Relaxed point defects in Hf7ZrO16 (P-1)

Each is one defect in a periodic cell, named by the atoms that it adds and removes. Nearby atoms may have rearranged, and its site needn't be the most stable one. Unless it was free, the lattice is the bulk crystal's, which may come from another functional.

W in place of one Zr atom (Hf28O64WZr3, charge -1, atomic moments summing to 1 μB), loosely relaxed in r2SCAN:
96
Lattice="5.1109 -3.9382 -7.9499 -6.3198 -8.2262 0.003 -5.5709 4.271 -7.9427" pbc="T T T"
O -4.414 -5.32 -15.019
O -1.272 -1.222 -14.994
O -7.102 -6.066 -14.012
O -3.954 -1.946 -14.032
Hf -3.664 -4.024 -13.634
Hf -0.502 0.08 -13.633
O -2.519 -5.732 -13.025
O 0.632 -1.617 -13.015
Hf -6.599 -5.023 -12.197
Hf -3.48 -0.908 -12.189
O -5.657 -7.066 -12.031
O -2.513 -2.952 -12.046
O -4.508 -4.779 -11.788
O -1.366 -0.66 -11.8
Hf -0.428 -2.707 -11.654
Hf -3.56 -6.81 -11.643
O -1.63 -7.474 -11.052
O 1.513 -3.372 -11.056
O -6.986 -3.391 -11.019
O -3.807 0.744 -11.018
O -7.664 -6.112 -10.811
O -4.477 -1.997 -10.785
Hf -6.533 -7.802 -10.201
Hf -3.365 -3.698 -10.197
O -1.174 -4.073 -10.076
O -4.318 -8.178 -10.041
O -9.661 -4.089 -10.034
O -6.504 0.049 -10.015
O -3.068 -5.785 -9.814
O 0.07 -1.673 -9.824
Zr -6.212 -2.059 -9.666
Zr 2.301 -2.065 -9.675
Hf -3.045 2.054 -9.658
Hf -0.86 -6.169 -9.647
O 0.262 -7.882 -9.081
O -5.06 -3.786 -9.04
O 3.435 -3.773 -9.04
O -1.904 0.342 -9.04
O -5.762 -6.514 -8.814
O -2.596 -2.417 -8.803
Hf -3.812 -7.166 -8.203
O 0.316 -5.099 -8.236
Hf -0.642 -3.073 -8.217
Hf -9.179 -3.047 -8.218
Hf -6.013 1.069 -8.201
O -8.211 -5.092 -8.067
O -2.867 -9.186 -8.039
O -5.051 -0.979 -8.029
O -1.737 -6.914 -7.816
O -7.078 -2.811 -7.814
O 1.433 -2.787 -7.812
O -3.913 1.301 -7.842
Hf -0.774 -8.907 -7.656
Hf -6.116 -4.846 -7.67
Hf 2.327 -4.837 -7.652
Hf -2.957 -0.748 -7.675
O -4.174 -5.5 -7.062
O -1.017 -1.407 -7.054
O -1.681 -4.178 -6.863
O -4.879 -8.242 -6.836
O -10.232 -4.123 -6.841
O -7.068 -0.024 -6.838
W -0.548 -5.799 -6.316
Hf -3.739 -9.942 -6.222
Zr -9.083 -5.842 -6.219
Hf -5.93 -1.727 -6.224
O -6.854 -6.232 -6.065
O -3.7 -2.135 -6.07
O -2.466 0.276 -5.854
O -0.289 -7.93 -5.814
O -5.623 -3.817 -5.846
O 2.864 -3.799 -5.836
Hf -3.381 -4.221 -5.682
Hf -0.249 -0.099 -5.681
O -2.23 -5.902 -5.072
O 0.889 -1.774 -5.064
O -2.971 -8.649 -4.855
O -5.153 -0.422 -4.869
O -8.305 -4.53 -4.845
O 0.192 -4.52 -4.812
Hf -6.36 -5.191 -4.243
Hf -3.215 -1.097 -4.248
O -5.419 -7.232 -4.079
O -2.261 -3.121 -4.093
O -4.269 -4.947 -3.884
O -1.129 -0.826 -3.857
Hf -3.31 -6.968 -3.732
Hf -0.168 -2.888 -3.71
O -7.421 -6.28 -2.879
O -4.283 -2.184 -2.908
Hf -3.141 -3.848 -2.255
Hf -6.293 -7.974 -2.243
O -2.864 -5.94 -1.874
O 0.321 -1.828 -1.863
O -5.537 -6.661 -0.874
O -2.384 -2.559 -0.872

W in place of one Zr atom (Hf56O128WZr7, charge +2), relaxed in r2SCAN:
192
Lattice="10.6818 -8.2092 -0.0072 11.4307 4.288 -7.9529 1.2089 12.1643 7.9469" pbc="T T T"
O 18.451 0.011 -6.854
O 13.102 4.141 -6.845
Hf 19.581 -1.686 -6.247
Zr 14.242 2.404 -6.235
O 16.472 2.021 -6.081
O 11.133 6.169 -6.067
O 19.897 -3.767 -5.861
O 14.538 0.3 -5.862
Hf 16.75 -0.075 -5.708
Hf 11.407 4.048 -5.694
O 17.895 -1.759 -5.086
O 12.524 2.344 -5.081
O 17.204 -4.496 -4.852
O 11.849 -0.413 -4.856
O 20.361 -0.376 -4.875
O 15.029 3.714 -4.854
Hf 13.792 -1.069 -4.258
Hf 16.962 3.053 -4.26
Hf 8.46 3.051 -4.24
Hf 11.588 7.137 -4.219
O 14.728 -3.097 -4.087
O 9.404 0.99 -4.072
O 17.906 1.012 -4.099
O 12.551 5.117 -4.084
O 15.886 -0.808 -3.873
O 10.539 3.301 -3.862
O 19.116 3.26 -3.938
O 13.678 7.428 -3.906
Hf 16.832 -2.837 -3.712
Hf 11.483 1.248 -3.716
Hf 19.979 1.233 -3.695
Hf 14.645 5.371 -3.714
O 13.421 0.598 -3.116
O 8.086 4.715 -3.093
O 16.597 4.713 -3.113
O 11.236 8.818 -3.113
O 7.415 1.966 -2.864
O 15.913 1.97 -2.891
O 10.553 6.08 -2.87
O 19.062 6.063 -2.902
O 13.728 10.202 -2.9
O 12.74 -2.116 -2.843
Hf 13.863 -3.833 -2.265
Hf 8.525 0.256 -2.252
Hf 17.038 0.273 -2.275
Hf 11.686 4.372 -2.259
Hf 20.193 4.393 -2.259
Hf 14.848 8.49 -2.267
O 10.771 -0.138 -2.068
O 5.393 4.009 -2.094
O 13.897 4.003 -2.11
O 8.577 8.106 -2.133
O 17.058 8.099 -2.12
O 11.724 12.232 -2.12
O 14.142 -5.919 -1.877
O 8.827 -1.825 -1.874
O 17.331 -1.804 -1.875
O 11.959 2.285 -1.87
O 20.474 2.303 -1.894
O 15.136 6.405 -1.903
Hf 11.021 -2.228 -1.742
Zr 5.685 1.895 -1.73
Zr 14.199 1.903 -1.741
Hf 8.847 6.004 -1.715
Hf 17.356 6.012 -1.737
Zr 12.017 10.127 -1.723
O 12.146 -3.904 -1.118
O 6.825 0.176 -1.102
O 15.349 0.184 -1.112
O 9.981 4.295 -1.113
O 18.493 4.303 -1.132
O 13.156 8.4 -1.124
O 11.472 -6.624 -0.884
O 14.619 -2.55 -0.86
O 6.131 -2.549 -0.865
O 17.804 1.569 -0.9
O 12.449 5.67 -0.884
O 20.961 5.69 -0.896
O 15.614 9.786 -0.899
O 9.289 1.527 -0.846
Hf 8.067 -3.187 -0.264
Hf 2.725 0.913 -0.263
Hf 11.241 0.935 -0.285
Hf 5.897 5.011 -0.271
Hf 14.39 5.021 -0.275
Hf 9.055 9.132 -0.269
Hf 17.554 9.133 -0.283
Hf 12.21 13.241 -0.261
O 9.037 -5.193 -0.111
O 3.676 -1.13 -0.137
O 6.838 2.982 -0.094
O 15.337 2.979 -0.101
O 9.998 7.092 -0.135
O 18.51 7.103 -0.144
O 13.161 11.206 -0.105
O 12.154 -1.198 0.025
O 13.316 1.107 0.097
O 4.811 1.155 0.136
O 7.979 5.256 0.096
O 16.485 5.262 0.072
O 11.145 9.371 0.119
O 19.651 9.394 0.117
O 14.299 13.49 0.079
Hf 11.105 -4.975 0.248
O 10.188 -2.878 0.165
Hf 5.76 -0.885 0.27
Hf 14.315 -0.876 0.258
Hf 8.927 3.226 0.259
Hf 17.435 3.23 0.251
Hf 12.094 7.337 0.259
Hf 20.599 7.354 0.262
Hf 15.251 11.446 0.255
O 7.724 -1.534 0.892
O 10.863 2.549 0.876
O 2.326 2.599 0.916
O 5.516 6.668 0.899
O 14.03 6.679 0.871
O 8.693 10.788 0.873
O 17.196 10.801 0.857
O 11.856 14.906 0.876
O 10.23 -0.265 1.11
O 4.84 3.941 1.113
O 13.328 3.924 1.091
O 7.985 8.058 1.094
O 16.492 8.07 1.092
O 11.156 12.16 1.101
W 11.338 -1.849 1.73
Hf 5.972 2.231 1.715
Hf 14.472 2.241 1.714
Zr 9.138 6.344 1.722
Zr 17.639 6.354 1.714
Hf 12.29 10.456 1.715
O 8.192 1.822 1.862
O 2.775 5.969 1.896
O 11.357 5.952 1.869
O 5.993 10.054 1.872
O 14.502 10.067 1.868
O 9.186 14.178 1.881
O 11.578 -3.775 2.069
O 6.275 0.148 2.101
O 14.753 0.141 2.101
O 9.434 4.227 2.088
O 17.927 4.244 2.084
O 12.587 8.367 2.091
Hf 8.465 -0.221 2.242
Hf 11.642 3.866 2.249
Hf 14.797 7.983 2.244
Hf 3.168 3.857 2.258
Hf 6.308 7.983 2.259
Hf 9.461 12.083 2.256
O 9.753 -1.977 2.775
O 12.743 2.124 2.836
O 4.272 2.171 2.869
O 7.421 6.28 2.878
O 15.917 6.283 2.867
O 10.59 10.389 2.869
O 12.001 -0.65 3.001
O 6.752 3.524 3.08
O 15.222 3.529 3.09
O 9.91 7.66 3.095
Hf 8.677 2.871 3.694
Hf 3.394 6.98 3.714
Hf 11.849 6.995 3.688
Hf 6.493 11.089 3.694
O 9.644 0.817 3.826
O 4.292 4.948 3.838
O 12.786 4.936 3.845
O 7.436 9.052 3.856
O 10.773 3.122 4.091
O 5.424 7.234 4.093
O 13.923 7.249 4.085
O 8.585 11.346 4.09
Hf 6.38 5.183 4.24
Hf 14.867 5.202 4.236
Hf 9.528 9.317 4.24
Hf 11.693 1.142 4.266
O 8.312 4.522 4.839
O 2.936 8.636 4.808
O 6.117 12.747 4.842
O 11.472 8.658 4.851
O 10.799 5.912 5.061
O 5.435 10.009 5.071
Hf 11.92 4.229 5.693
Hf 6.574 8.323 5.697
O 8.781 7.956 5.849
O 3.435 12.043 5.867
O 12.211 2.13 6.046
O 6.86 6.227 6.058
Zr 9.079 5.85 6.213
Hf 3.738 9.94 6.216
O 10.232 4.138 6.846
O 4.86 8.239 6.821

W in place of one Zr atom (Hf56O128WZr7, atomic moments summing to 1.9 μB), relaxed in r2SCAN:
192
Lattice="10.6818 -8.2092 -0.0072 11.4307 4.288 -7.9529 1.2089 12.1643 7.9469" pbc="T T T"
O 18.451 0.006 -6.853
O 13.1 4.124 -6.85
Hf 19.587 -1.695 -6.243
Zr 14.249 2.405 -6.231
O 16.474 2.017 -6.079
O 11.117 6.125 -6.079
O 19.882 -3.782 -5.858
O 14.542 0.299 -5.858
Hf 16.756 -0.074 -5.701
Hf 11.407 4.041 -5.695
O 17.887 -1.768 -5.087
O 12.532 2.341 -5.074
O 17.204 -4.499 -4.855
O 11.853 -0.406 -4.866
O 20.351 -0.408 -4.865
O 15.027 3.718 -4.855
Hf 13.79 -1.072 -4.258
Hf 16.966 3.056 -4.258
Hf 11.611 7.151 -4.253
Hf 8.459 3.048 -4.246
O 14.736 -3.101 -4.096
O 9.4 0.997 -4.09
O 17.906 1.01 -4.1
O 12.557 5.116 -4.094
O 15.884 -0.809 -3.87
O 10.538 3.299 -3.864
O 19.067 3.296 -3.894
O 13.701 7.407 -3.866
Hf 16.83 -2.84 -3.708
Hf 11.48 1.249 -3.711
Hf 19.998 1.256 -3.728
Hf 14.65 5.377 -3.708
O 13.417 0.586 -3.11
O 8.085 4.706 -3.093
O 16.592 4.712 -3.102
O 11.229 8.795 -3.093
O 12.73 -2.142 -2.881
O 7.412 1.961 -2.874
O 15.91 1.967 -2.893
O 10.552 6.07 -2.875
O 19.053 6.08 -2.884
O 13.727 10.185 -2.872
Hf 13.864 -3.836 -2.265
Hf 8.532 0.258 -2.257
Hf 17.035 0.27 -2.269
Hf 11.683 4.38 -2.261
Hf 20.188 4.389 -2.263
Hf 14.848 8.488 -2.265
O 10.744 -0.125 -2.104
O 5.396 3.999 -2.099
O 13.898 4.007 -2.107
O 8.559 8.092 -2.109
O 17.054 8.103 -2.118
O 11.712 12.228 -2.096
O 14.146 -5.928 -1.886
O 8.828 -1.824 -1.872
O 17.325 -1.812 -1.883
O 11.966 2.287 -1.882
O 20.466 2.299 -1.891
O 15.145 6.402 -1.883
Hf 11.037 -2.213 -1.72
Zr 5.689 1.893 -1.726
Zr 14.195 1.901 -1.736
Hf 8.853 6.003 -1.722
Hf 17.354 6.012 -1.73
Zr 12.007 10.121 -1.729
O 12.163 -3.914 -1.121
O 6.835 0.175 -1.105
O 15.34 0.184 -1.11
O 9.986 4.296 -1.107
O 18.49 4.311 -1.116
O 13.159 8.401 -1.105
O 11.474 -6.648 -0.886
O 6.134 -2.551 -0.873
O 14.631 -2.541 -0.888
O 9.294 1.538 -0.861
O 17.797 1.572 -0.896
O 12.451 5.674 -0.882
O 20.952 5.687 -0.887
O 15.617 9.79 -0.892
Hf 8.075 -3.198 -0.264
Hf 2.725 0.902 -0.271
Hf 11.244 0.906 -0.275
Hf 5.887 5.012 -0.267
Hf 14.392 5.02 -0.273
Hf 9.05 9.123 -0.276
Hf 17.552 9.135 -0.282
Hf 12.212 13.242 -0.271
O 9.032 -5.219 -0.104
O 3.683 -1.134 -0.13
O 12.178 -1.143 -0.142
O 6.841 2.978 -0.095
O 15.344 2.986 -0.106
O 10.001 7.09 -0.132
O 18.504 7.102 -0.141
O 13.163 11.207 -0.102
O 10.177 -2.936 0.133
O 4.819 1.145 0.128
O 13.321 1.147 0.116
O 7.98 5.254 0.093
O 16.484 5.264 0.087
O 11.141 9.37 0.123
O 19.645 9.385 0.115
O 14.301 13.485 0.089
Hf 11.12 -4.971 0.271
Hf 5.775 -0.886 0.27
Hf 14.263 -0.88 0.261
Hf 8.933 3.218 0.265
Hf 17.435 3.229 0.256
Hf 12.093 7.336 0.265
Hf 20.595 7.348 0.259
Hf 15.254 11.449 0.258
O 7.724 -1.536 0.881
O 2.364 2.569 0.882
O 10.873 2.56 0.877
O 5.513 6.662 0.892
O 14.03 6.677 0.879
O 8.693 10.784 0.874
O 17.196 10.796 0.865
O 11.85 14.902 0.88
O 10.228 -0.195 1.129
O 4.826 3.934 1.101
O 13.335 3.937 1.094
O 7.98 8.055 1.094
O 16.489 8.067 1.09
O 11.154 12.157 1.098
W 11.312 -1.871 1.673
Hf 5.967 2.231 1.717
Hf 14.471 2.24 1.711
Zr 9.132 6.343 1.719
Zr 17.637 6.351 1.715
Hf 12.291 10.459 1.712
O 8.191 1.827 1.87
O 2.789 5.954 1.85
O 11.357 5.955 1.874
O 5.998 10.054 1.875
O 14.503 10.065 1.866
O 9.179 14.173 1.875
O 11.599 -3.955 2.111
O 6.272 0.144 2.099
O 14.761 0.15 2.086
O 9.427 4.234 2.091
O 17.931 4.243 2.089
O 12.588 8.37 2.094
Hf 14.795 7.983 2.247
Hf 8.494 -0.247 2.259
Hf 3.126 3.863 2.255
Hf 11.642 3.863 2.251
Hf 6.285 7.971 2.256
Hf 9.462 12.08 2.252
O 9.655 -1.963 2.847
O 4.267 2.164 2.867
O 12.776 2.174 2.865
O 7.415 6.277 2.875
O 15.922 6.286 2.871
O 10.594 10.389 2.871
O 12.077 -0.577 3.087
O 6.74 3.53 3.082
O 15.242 3.538 3.081
O 9.908 7.659 3.096
Hf 8.678 2.866 3.694
Hf 3.314 6.984 3.693
Hf 11.847 6.996 3.698
Hf 6.498 11.083 3.697
O 4.273 4.943 3.836
O 9.623 0.834 3.854
O 12.789 4.944 3.853
O 7.441 9.053 3.857
O 10.768 3.126 4.08
O 5.416 7.237 4.085
O 13.927 7.245 4.08
O 8.591 11.344 4.089
Hf 11.714 1.08 4.223
Hf 6.36 5.19 4.235
Hf 14.868 5.196 4.235
Hf 9.536 9.314 4.246
O 8.301 4.526 4.839
O 2.967 8.639 4.849
O 6.123 12.742 4.844
O 11.47 8.649 4.855
O 10.793 5.903 5.059
O 5.437 10.011 5.072
Hf 11.922 4.208 5.688
Hf 6.57 8.319 5.689
O 8.785 7.949 5.848
O 3.444 12.032 5.849
O 12.214 2.124 6.062
O 6.853 6.229 6.06
Zr 9.078 5.843 6.213
Hf 3.737 9.942 6.224
O 10.227 4.127 6.841
O 4.874 8.245 6.84

W in place of one Zr atom (Hf56O128WZr7, charge +1, atomic moments summing to 1 μB), relaxed in r2SCAN:
192
Lattice="10.6818 -8.2092 -0.0072 11.4307 4.288 -7.9529 1.2089 12.1643 7.9469" pbc="T T T"
O 18.449 0.008 -6.85
O 13.098 4.132 -6.847
Hf 19.58 -1.697 -6.244
Zr 14.242 2.405 -6.234
O 16.47 2.018 -6.081
O 11.12 6.144 -6.074
O 19.885 -3.779 -5.861
O 14.537 0.3 -5.862
Hf 16.749 -0.077 -5.705
Hf 11.403 4.045 -5.695
O 17.881 -1.769 -5.093
O 12.526 2.343 -5.079
O 17.2 -4.5 -4.853
O 11.85 -0.409 -4.863
O 20.339 -0.416 -4.855
O 15.025 3.715 -4.855
Hf 13.789 -1.07 -4.26
Hf 16.96 3.053 -4.259
Hf 8.456 3.049 -4.245
Hf 11.599 7.147 -4.24
O 14.73 -3.1 -4.093
O 9.4 0.994 -4.083
O 17.903 1.009 -4.102
O 12.553 5.117 -4.092
O 15.882 -0.809 -3.871
O 10.535 3.3 -3.863
O 19.088 3.277 -3.916
O 13.692 7.416 -3.88
Hf 16.828 -2.839 -3.711
Hf 11.479 1.249 -3.715
Hf 19.987 1.238 -3.719
Hf 14.645 5.374 -3.712
O 13.418 0.593 -3.115
O 8.083 4.71 -3.095
O 16.594 4.713 -3.109
O 11.227 8.806 -3.099
O 12.736 -2.127 -2.861
O 7.411 1.963 -2.87
O 15.91 1.968 -2.893
O 10.553 6.074 -2.867
O 19.057 6.069 -2.895
O 13.725 10.192 -2.888
Hf 13.861 -3.835 -2.266
Hf 8.527 0.258 -2.256
Hf 17.037 0.27 -2.273
Hf 11.684 4.38 -2.263
Hf 20.189 4.388 -2.263
Hf 14.848 8.487 -2.265
O 10.756 -0.131 -2.089
O 5.393 4.003 -2.095
O 13.897 4.005 -2.107
O 8.564 8.096 -2.117
O 17.056 8.099 -2.12
O 11.719 12.227 -2.116
O 14.142 -5.924 -1.882
O 8.825 -1.823 -1.874
O 17.324 -1.809 -1.881
O 11.962 2.287 -1.878
O 20.469 2.3 -1.897
O 15.141 6.403 -1.892
Hf 11.028 -2.222 -1.728
Zr 5.684 1.893 -1.729
Zr 14.196 1.902 -1.741
Hf 8.849 6.002 -1.72
Hf 17.354 6.011 -1.733
Zr 12.011 10.121 -1.725
O 12.157 -3.908 -1.119
O 6.827 0.176 -1.106
O 15.344 0.184 -1.112
O 9.984 4.294 -1.11
O 18.49 4.306 -1.125
O 13.158 8.401 -1.113
O 11.47 -6.631 -0.882
O 6.129 -2.55 -0.871
O 14.626 -2.545 -0.878
O 9.289 1.534 -0.856
O 17.799 1.571 -0.898
O 12.451 5.671 -0.881
O 20.955 5.686 -0.894
O 15.614 9.788 -0.897
Hf 8.07 -3.195 -0.265
Hf 2.718 0.912 -0.266
Hf 11.243 0.924 -0.283
Hf 5.891 5.011 -0.267
Hf 14.391 5.021 -0.274
Hf 9.052 9.127 -0.275
Hf 17.551 9.132 -0.284
Hf 12.209 13.24 -0.268
O 9.031 -5.207 -0.103
O 3.675 -1.133 -0.135
O 6.836 2.98 -0.094
O 15.34 2.983 -0.106
O 9.999 7.09 -0.133
O 18.506 7.1 -0.144
O 13.161 11.207 -0.106
O 12.152 -1.159 -0.04
O 10.181 -2.904 0.143
O 13.322 1.129 0.103
O 4.811 1.151 0.13
O 7.979 5.255 0.095
O 16.484 5.262 0.079
O 11.141 9.37 0.121
O 19.645 9.387 0.112
O 14.298 13.487 0.081
Hf 11.11 -4.956 0.271
Hf 5.763 -0.886 0.267
Hf 14.291 -0.88 0.258
Hf 8.928 3.222 0.261
Hf 17.434 3.23 0.253
Hf 12.093 7.337 0.261
Hf 20.595 7.349 0.26
Hf 15.25 11.448 0.256
O 7.716 -1.534 0.88
O 2.341 2.585 0.902
O 10.866 2.556 0.878
O 5.515 6.666 0.896
O 14.029 6.677 0.875
O 8.692 10.786 0.871
O 17.194 10.798 0.856
O 11.851 14.902 0.876
O 10.225 -0.232 1.12
O 4.828 3.939 1.107
O 13.331 3.929 1.092
O 7.984 8.057 1.093
O 16.489 8.068 1.09
O 11.153 12.158 1.098
W 11.32 -1.835 1.716
Hf 5.961 2.232 1.717
Hf 14.474 2.24 1.71
Zr 9.136 6.343 1.72
Zr 17.636 6.352 1.713
Hf 12.29 10.458 1.712
O 8.189 1.824 1.867
O 2.779 5.962 1.876
O 11.356 5.954 1.87
O 5.996 10.054 1.872
O 14.5 10.065 1.866
O 9.18 14.174 1.876
O 11.56 -3.874 2.119
O 6.266 0.145 2.099
O 14.761 0.146 2.093
O 9.429 4.23 2.089
O 17.927 4.244 2.086
O 12.586 8.369 2.092
Hf 8.471 -0.239 2.247
Hf 11.641 3.866 2.249
Hf 14.795 7.983 2.245
Hf 3.135 3.865 2.257
Hf 6.299 7.978 2.256
Hf 9.459 12.081 2.253
O 9.682 -2.011 2.785
O 12.758 2.143 2.845
O 4.265 2.168 2.868
O 7.419 6.278 2.875
O 15.918 6.284 2.867
O 10.592 10.389 2.868
O 12.059 -0.622 3.02
O 6.746 3.526 3.08
O 15.23 3.533 3.085
O 9.909 7.66 3.095
Hf 8.677 2.867 3.694
Hf 3.367 6.976 3.707
Hf 11.847 6.995 3.693
Hf 6.495 11.086 3.694
O 9.634 0.819 3.839
O 4.285 4.945 3.84
O 12.787 4.939 3.849
O 7.439 9.054 3.856
O 10.771 3.12 4.083
O 5.426 7.236 4.088
O 13.923 7.247 4.081
O 8.587 11.346 4.088
Hf 11.702 1.119 4.247
Hf 6.373 5.185 4.238
Hf 14.867 5.2 4.235
Hf 9.532 9.317 4.243
O 8.307 4.524 4.839
O 2.948 8.635 4.827
O 6.118 12.744 4.841
O 11.471 8.654 4.853
O 10.795 5.907 5.059
O 5.434 10.01 5.069
Hf 11.922 4.224 5.695
Hf 6.573 8.321 5.693
O 8.782 7.951 5.847
O 3.437 12.038 5.858
O 12.211 2.126 6.051
O 6.857 6.227 6.059
Zr 9.079 5.846 6.214
Hf 3.736 9.94 6.218
O 10.228 4.131 6.843
O 4.865 8.241 6.828

W in place of one Zr atom (Hf28O64WZr3, charge +2), loosely relaxed in HSE06:
96
Lattice="5.1109 -3.9382 -7.9499 -6.3198 -8.2262 0.003 -5.5709 4.271 -7.9427" pbc="T T T"
O -4.46 -5.291 -14.979
O -1.26 -1.218 -15.004
O -7.09 -6.016 -13.997
O -4.016 -1.922 -13.985
Hf -3.613 -4.044 -13.626
Hf -0.47 0.092 -13.629
O -2.52 -5.733 -13.03
O 0.629 -1.617 -13.029
Hf -6.635 -5.046 -12.152
Hf -3.39 -0.918 -12.167
O -5.673 -7.07 -12.016
O -2.491 -2.957 -12.027
O -4.539 -4.763 -11.843
O -1.354 -0.666 -11.803
Hf -3.574 -6.819 -11.656
Hf -0.393 -2.716 -11.657
O -1.619 -7.465 -11.062
O -6.98 -3.353 -11.06
O 1.536 -3.358 -11.064
O -3.846 0.748 -11.091
O -7.661 -6.106 -10.796
O -4.471 -1.977 -10.808
Hf -6.526 -7.809 -10.189
Hf -3.373 -3.7 -10.195
O -4.323 -8.175 -10.037
O -9.65 -4.065 -10.043
O -1.125 -4.099 -10.013
O -6.491 0.053 -10.047
O -3.071 -5.79 -9.839
O 0.074 -1.678 -9.823
Hf -0.871 -6.193 -9.695
Zr -6.196 -2.062 -9.661
Zr 2.31 -2.051 -9.687
Hf -3.049 2.038 -9.666
O 0.253 -7.877 -9.088
O -5.076 -3.788 -9.069
O 3.452 -3.764 -9.058
O -1.935 0.328 -9.084
O -5.764 -6.522 -8.798
O -2.605 -2.445 -8.783
Hf -3.83 -7.147 -8.205
Hf -9.168 -3.041 -8.197
Hf -0.651 -3.021 -8.232
Hf -5.999 1.052 -8.202
O -8.226 -5.089 -8.071
O -2.867 -9.159 -8.044
O -5.06 -0.977 -8.032
O 0.264 -5.153 -7.908
O -3.913 1.3 -7.859
O -1.693 -6.836 -7.791
O -7.076 -2.807 -7.815
O 1.435 -2.837 -7.85
Hf -0.788 -8.937 -7.701
Hf -6.13 -4.848 -7.675
Hf 2.432 -4.826 -7.679
Hf -2.966 -0.738 -7.684
O -4.169 -5.488 -7.063
O -1.028 -1.4 -7.082
O -4.874 -8.248 -6.833
O -1.647 -4.231 -6.822
O -10.218 -4.11 -6.825
O -7.049 -0.014 -6.816
Hf -3.744 -9.93 -6.23
Zr -9.084 -5.84 -6.221
W -0.553 -5.803 -6.214
Hf -5.925 -1.73 -6.222
O -6.86 -6.23 -6.067
O -3.705 -2.136 -6.07
O -0.32 -7.728 -5.886
O -2.46 0.269 -5.863
O -5.616 -3.818 -5.847
O 2.88 -3.805 -5.846
Hf -3.426 -4.183 -5.706
Hf -0.252 -0.097 -5.696
O -2.136 -5.942 -5.184
O 0.854 -1.83 -5.114
O 0.106 -4.623 -4.933
O -2.981 -8.64 -4.844
O -8.298 -4.542 -4.835
O -5.145 -0.446 -4.844
Hf -6.367 -5.199 -4.258
Hf -3.216 -1.084 -4.248
O -5.424 -7.243 -4.086
O -2.261 -3.137 -4.1
O -4.206 -4.99 -3.931
O -1.114 -0.84 -3.859
Hf -3.342 -7.014 -3.677
Hf -0.196 -2.817 -3.681
O -7.403 -6.27 -2.868
O -4.251 -2.155 -2.844
Hf -6.287 -7.953 -2.252
Hf -3.13 -3.851 -2.25
O -2.851 -5.938 -1.875
O 0.328 -1.826 -1.894
O -5.526 -6.657 -0.869
O -2.376 -2.571 -0.852

W in place of one Zr atom (Hf28O64WZr3, charge +1, atomic moments summing to 1 μB), loosely relaxed in HSE06:
96
Lattice="5.1109 -3.9382 -7.9499 -6.3198 -8.2262 0.003 -5.5709 4.271 -7.9427" pbc="T T T"
O -4.439 -5.299 -14.998
O -1.261 -1.218 -15.01
O -7.095 -6.037 -14.002
O -4.006 -1.931 -14.008
Hf -3.642 -4.034 -13.629
Hf -0.478 0.088 -13.634
O -2.524 -5.733 -13.034
O 0.63 -1.62 -13.033
Hf -6.616 -5.03 -12.178
Hf -3.417 -0.919 -12.181
O -5.665 -7.066 -12.02
O -2.498 -2.951 -12.033
O -4.52 -4.771 -11.822
O -1.353 -0.662 -11.81
Hf -0.401 -2.711 -11.658
Hf -3.565 -6.812 -11.65
O -1.616 -7.46 -11.055
O 1.533 -3.355 -11.067
O -3.83 0.75 -11.079
O -6.982 -3.362 -11.05
O -7.653 -6.104 -10.796
O -4.471 -1.98 -10.801
Hf -6.528 -7.801 -10.194
Hf -3.368 -3.697 -10.197
O -4.318 -8.174 -10.033
O -9.655 -4.073 -10.037
O -1.136 -4.088 -10.029
O -6.492 0.047 -10.043
O -3.064 -5.786 -9.829
O 0.076 -1.675 -9.828
Hf -0.86 -6.183 -9.674
Zr -6.199 -2.065 -9.665
Zr 2.31 -2.053 -9.684
Hf -3.044 2.042 -9.67
O 0.26 -7.878 -9.082
O -5.073 -3.787 -9.067
O 3.444 -3.77 -9.062
O -1.929 0.329 -9.078
O -5.762 -6.522 -8.798
O -2.602 -2.438 -8.786
Hf -3.822 -7.152 -8.203
Hf -9.174 -3.043 -8.206
Hf -0.649 -3.033 -8.228
Hf -6.003 1.053 -8.204
O -8.221 -5.09 -8.067
O -2.864 -9.165 -8.037
O 0.263 -5.117 -7.976
O -5.059 -0.977 -8.03
O -3.911 1.3 -7.859
O -1.697 -6.864 -7.807
O -7.074 -2.808 -7.821
O 1.437 -2.822 -7.847
Hf -0.778 -8.919 -7.674
Hf -6.125 -4.845 -7.676
Hf 2.405 -4.833 -7.68
Hf -2.963 -0.738 -7.682
O -4.172 -5.483 -7.072
O -1.023 -1.392 -7.084
O -4.868 -8.241 -6.826
O -1.653 -4.191 -6.812
O -10.215 -4.113 -6.825
O -7.056 -0.013 -6.819
Hf -3.739 -9.936 -6.228
Zr -9.082 -5.837 -6.221
W -0.564 -5.783 -6.223
Hf -5.931 -1.726 -6.222
O -6.858 -6.228 -6.063
O -3.703 -2.135 -6.066
O 2.88 -3.807 -5.855
O -2.461 0.273 -5.862
O -0.33 -7.823 -5.838
O -5.621 -3.817 -5.848
Hf -3.415 -4.2 -5.696
Hf -0.25 -0.097 -5.693
O -2.209 -5.967 -5.169
O 0.857 -1.822 -5.113
O 0.164 -4.591 -4.909
O -2.991 -8.669 -4.827
O -8.3 -4.541 -4.831
O -5.147 -0.442 -4.845
Hf -6.365 -5.192 -4.25
Hf -3.217 -1.089 -4.247
O -5.424 -7.239 -4.082
O -2.264 -3.135 -4.091
O -4.229 -4.972 -3.913
O -1.115 -0.841 -3.865
Hf -3.33 -7.002 -3.706
Hf -0.185 -2.839 -3.697
O -7.404 -6.271 -2.866
O -4.252 -2.154 -2.847
Hf -6.285 -7.957 -2.246
Hf -3.133 -3.852 -2.25
O -2.852 -5.941 -1.884
O 0.326 -1.832 -1.895
O -5.53 -6.662 -0.862
O -2.372 -2.57 -0.86
